Relaxed structures: P-3m1 Ta2C(01-11) on Fm-3m Au(100)

3 cells of Ta2C(01-11) on 6 of Au(100), with [11-2-3] along [011]; the film is strained by +1.2% and −4.2% in the plane and +1.2% along its normal. The learned potential PET-MAD placed the film on the substrate, for up to three pairs of terminations. DFT then relaxed up to 6 Å on each side of the interface, with the rest of the substrate held and the rest of the film rigid, and the same atoms of each slab alone.

The interface (36 Au, 15 C and 30 Ta atoms), relaxed in r2SCAN+rVV10:
81
Lattice="-5.8147 0 0 -2.9074 -8.722 0 0 0 35.84" pbc="T T F"
Au -7.266 -7.274 6.75
Au -4.358 -7.274 6.75
Au -7.266 -4.367 6.75
Au -4.358 -4.367 6.75
Au -4.358 -1.46 6.75
Au -1.451 -1.46 6.75
Au -5.814 -5.822 8.787
Au -2.906 -5.822 8.787
Au -5.814 -2.915 8.787
Au -2.906 -2.915 8.787
Au -5.814 -0.007 8.787
Au -2.906 -0.007 8.787
Au -7.262 -7.265 10.854
Au -4.354 -7.265 10.854
Au -7.262 -4.358 10.854
Au -4.354 -4.358 10.854
Au -4.354 -1.451 10.854
Au -1.447 -1.451 10.854
Au -5.814 -8.721 12.901
Au -2.959 -8.705 12.915
Au -5.742 -5.828 12.881
Au -2.896 -5.822 12.911
Au -5.803 -2.896 12.92
Au -2.905 -2.909 12.903
Au -7.246 -7.255 14.896
Au -7.13 -4.453 14.917
Au -4.192 -4.319 15.001
Au -1.594 -1.532 15.001
Au -4.478 -1.365 14.951
Au -4.334 -7.291 15.122
Au -6.157 -8.537 17.084
Au -5.405 -5.564 17.13
Au -2.478 -6.222 17.246
Au -0.401 -0.42 17.247
Au -1.474 -3.29 17.327
Au -4.323 -2.707 17.265
Ta -4.104 -7.367 19.262
Ta -3.132 -4.472 19.3
Ta -2.152 -1.537 19.299
C -5.984 -8.388 19.461
C -5.016 -5.49 19.485
C -4.032 -2.578 19.505
Ta -6.906 -6.511 19.687
Ta -5.933 -3.605 19.71
Ta -4.956 -0.685 19.708
Ta -5.754 -8.452 21.696
Ta -4.79 -5.554 21.698
Ta -3.817 -2.64 21.705
C -6.726 -6.571 21.852
C -5.753 -3.664 21.861
C -4.785 -0.754 21.861
Ta -2.853 -7.589 22.051
Ta -1.884 -4.686 22.055
Ta -0.913 -1.775 22.056
Ta -6.485 -6.63 24.035
Ta -5.516 -3.723 24.035
Ta -4.546 -0.815 24.035
C -2.619 -7.663 24.242
C -1.65 -4.755 24.242
C -0.681 -1.848 24.242
Ta -4.566 -8.698 24.453
Ta -3.597 -5.79 24.453
Ta -2.628 -2.883 24.453
Ta -8.205 -7.765 26.448
Ta -7.236 -4.858 26.448
Ta -6.266 -1.95 26.448
C -3.351 -5.863 26.637
C -2.381 -2.956 26.637
C -1.412 -0.049 26.637
Ta -5.276 -6.873 26.769
Ta -4.307 -3.966 26.769
Ta -3.337 -1.058 26.769
Ta -3.23 -5.898 28.767
Ta -2.261 -2.991 28.767
Ta -1.292 -0.084 28.767
Ta -6.964 -7.916 29.048
Ta -5.995 -5.008 29.048
Ta -5.026 -2.101 29.048
C -5.107 -6.901 29.084
C -4.138 -3.994 29.084
C -3.169 -1.086 29.084

The strained slab of P-3m1 Ta2C(01-11) alone (15 C and 30 Ta atoms), relaxed in r2SCAN+rVV10:
45
Lattice="-5.8147 0 0 -2.9074 -8.722 0 0 0 23.04" pbc="T T F"
C -6.005 -8.445 6.637
C -5.035 -5.538 6.637
C -4.066 -2.63 6.637
Ta -4.112 -7.43 6.696
Ta -3.143 -4.522 6.697
Ta -2.174 -1.615 6.697
Ta -6.908 -6.553 6.988
Ta -5.939 -3.646 6.988
Ta -4.97 -0.738 6.988
Ta -5.777 -8.485 8.966
Ta -4.808 -5.577 8.966
Ta -3.839 -2.67 8.966
C -6.743 -6.599 9.141
C -5.774 -3.691 9.141
C -4.805 -0.784 9.141
Ta -2.863 -7.614 9.339
Ta -1.893 -4.707 9.339
Ta -0.924 -1.8 9.339
Ta -6.495 -6.659 11.313
Ta -5.526 -3.752 11.313
Ta -4.557 -0.844 11.313
C -2.629 -7.692 11.52
C -1.66 -4.785 11.52
C -0.691 -1.877 11.52
Ta -3.608 -5.819 11.731
Ta -2.639 -2.912 11.731
Ta -1.669 -0.005 11.731
Ta -8.215 -7.794 13.726
Ta -7.246 -4.887 13.726
Ta -6.277 -1.979 13.726
C -3.361 -5.892 13.915
C -2.392 -2.985 13.915
C -1.423 -0.078 13.915
Ta -5.286 -6.902 14.047
Ta -4.317 -3.995 14.047
Ta -3.348 -1.087 14.047
Ta -3.241 -5.928 16.045
Ta -2.272 -3.02 16.045
Ta -1.303 -0.113 16.045
Ta -6.974 -7.945 16.326
Ta -6.005 -5.037 16.326
Ta -5.036 -2.13 16.326
C -5.118 -6.93 16.362
C -4.149 -4.023 16.362
C -3.18 -1.115 16.362
